Relaxed structures from a DFT study of these cases:
- the reaction Cu* + CO(g) → Cu(CO)* at a top Cu atom (originally bonded to 3 I) on CuI(110)
- the reaction Cu(CO)* + I* → Cu vacancy + CuI(CO)(g) at a top Cu atom (originally bonded to 3 I) on CuI(110)
- the reaction Cu* + I* → Cu vacancy + CuI(g) at a top Cu atom (originally bonded to 3 I) on CuI(110)
- the reaction Cu* + I* + CO(g) → Cu vacancy + CuI(CO)(g) at a top Cu atom (originally bonded to 3 I) on CuI(110)
- the vacancy left by removing a top Cu atom (originally bonded to 3 I) and 1 I on CuI(110)
- the etch reaction CuI(s) + CO(g) → CuI(CO)(g) of bulk CuI (F-43m)
- a top Cu atom (originally bonded to 3 I) carrying 1 CO on CuI(110)

They can include metastable forms and reference structures, such as a clean host or a free molecule. Learned potentials proposed many of the starting structures, and made any amorphous part.

A slab (1 C, 24 Cu, 24 I and 1 O atoms), relaxed in r2SCAN+rVV10 with the first 12 atoms held:
50
Lattice="12.6817 0 0 4.2272 11.9565 0 0 0 27.5" pbc="T T F"
I 4.222 1.536 6
I 8.449 1.537 6.001
I 12.676 1.537 6
I 4.218 7.516 6.001
I 8.446 7.517 6
I 12.673 7.516 6.001
Cu 2.108 2.527 6.968
Cu 6.334 2.529 6.967
Cu 10.562 2.529 6.968
Cu 6.331 8.509 6.967
Cu 10.558 8.508 6.967
Cu 14.785 8.508 6.967
Cu 4.242 0.214 8.195
Cu 8.473 0.264 8.233
Cu 12.694 0.254 8.222
Cu 4.238 6.229 8.22
Cu 8.472 6.227 8.217
Cu 12.691 6.235 8.225
I 2.121 4.646 8.337
I 6.348 4.648 8.335
I 10.58 4.644 8.346
I 6.342 10.616 8.344
I 10.587 10.62 8.34
I 14.805 10.62 8.351
I 4.229 1.611 10.382
I 8.439 1.686 10.398
I 12.699 1.663 10.398
I 4.23 7.602 10.422
I 8.46 7.631 10.394
I 12.701 7.629 10.412
Cu 2.176 3.24 10.509
Cu 10.586 3.227 10.52
Cu 6.255 3.26 10.518
Cu 6.323 9.18 10.502
Cu 10.591 9.179 10.496
Cu 14.826 9.218 10.529
Cu 4.224 5.404 11.71
Cu 8.453 5.544 11.802
Cu 12.665 5.511 11.785
Cu 4.244 11.514 11.805
Cu 12.673 11.547 11.81
Cu 4.237 0.248 12.632
I 2.099 4.51 12.739
I 6.349 4.521 12.748
I 10.557 4.524 12.741
I 14.794 10.537 12.729
I 6.404 10.55 12.674
I 10.519 10.554 12.667
C 4.241 1.351 14.081
O 4.251 1.994 15.015

A slab (1 C, 24 Cu, 24 I and 1 O atoms), relaxed in r2SCAN+rVV10 with the first 12 atoms held:
50
Lattice="12.6817 0 0 4.2272 11.9565 0 0 0 27.5" pbc="T T F"
I 4.222 1.536 6
I 8.449 1.537 6.001
I 12.676 1.537 6
I 4.218 7.516 6.001
I 8.446 7.517 6
I 12.673 7.516 6.001
Cu 2.108 2.527 6.968
Cu 6.334 2.529 6.967
Cu 10.562 2.529 6.968
Cu 6.331 8.509 6.967
Cu 10.558 8.508 6.967
Cu 14.785 8.508 6.967
Cu 4.181 0.268 8.216
Cu 12.683 0.256 8.231
Cu 4.209 6.085 8.178
I 10.583 10.7 8.22
Cu 8.521 0.315 8.264
I 2.039 4.645 8.317
I 6.38 4.642 8.315
Cu 9.248 6.822 8.319
Cu 11.88 6.851 8.34
I 10.573 4.566 8.45
I 6.338 10.594 8.377
I 14.797 10.599 8.377
Cu 10.554 8.734 9.912
I 4.152 1.651 10.386
I 8.403 1.716 10.429
I 12.651 1.666 10.417
I 4.236 7.507 10.404
Cu 2.028 3.38 10.539
Cu 6.119 3.383 10.521
Cu 14.851 9.132 10.514
Cu 6.218 9.176 10.538
I 8.358 7.473 10.583
I 12.783 7.479 10.61
Cu 10.497 3.291 10.698
Cu 4.405 5.243 11.607
Cu 12.885 5.115 11.661
Cu 12.731 11.511 11.731
Cu 8.654 5.225 11.786
Cu 4.304 11.508 11.803
I 10.552 10.361 12.236
Cu 4.376 0.136 12.522
I 6.449 10.539 12.689
I 14.836 10.514 12.689
I 6.479 4.432 12.829
I 2.325 4.43 12.853
I 10.763 4.474 12.934
C 4.518 1.13 14.042
O 4.594 1.7 15.02

A slab (1 C, 24 Cu, 24 I and 1 O atoms), relaxed in r2SCAN+rVV10 with the first 12 atoms held:
50
Lattice="12.6817 0 0 4.2272 11.9565 0 0 0 27.5" pbc="T T F"
I 4.222 1.536 6
I 8.449 1.537 6.001
I 12.676 1.537 6
I 4.218 7.516 6.001
I 8.446 7.517 6
I 12.673 7.516 6.001
Cu 2.108 2.527 6.968
Cu 6.334 2.529 6.967
Cu 10.562 2.529 6.968
Cu 6.331 8.509 6.967
Cu 10.558 8.508 6.967
Cu 14.785 8.508 6.967
Cu 4.181 0.308 8.227
Cu 8.473 0.254 8.213
Cu 12.674 0.263 8.222
Cu 8.455 6.117 8.154
Cu 4.216 6.232 8.227
I 10.614 4.649 8.342
Cu 12.707 6.292 8.281
I 6.328 10.623 8.341
I 10.546 10.629 8.349
I 14.792 10.626 8.332
I 2.117 4.633 8.385
I 6.31 4.618 8.353
I 8.273 7.601 10.274
I 12.771 1.595 10.432
I 8.538 1.67 10.361
I 4.157 7.661 10.407
I 12.556 7.794 10.426
I 4.363 1.478 10.505
Cu 2.276 3.09 10.503
Cu 6.385 3.175 10.522
Cu 10.675 3.191 10.503
Cu 14.771 9.278 10.541
Cu 6.132 9.358 10.608
Cu 10.281 9.353 10.559
Cu 4.49 11.301 11.706
Cu 4.207 5.54 11.787
Cu 8.409 5.58 11.771
Cu 12.629 5.652 11.758
Cu 9.286 11.249 12.112
Cu 8.634 0.094 12.387
C 10.021 9.491 12.425
I 2.05 4.555 12.623
I 6.314 4.544 12.704
I 10.537 4.582 12.668
I 14.909 10.608 12.724
I 6.706 10.581 12.756
O 10.124 8.821 13.358
I 6.615 0.408 13.834

A molecule (1 C, 1 Cu, 1 I and 1 O atoms), relaxed in r2SCAN+rVV10:
4
pbc="F F F"
Cu -0.165 -0.013 0.556
I -0.84 -0.072 2.801
C 0.341 0.029 -1.136
O 0.664 0.056 -2.221
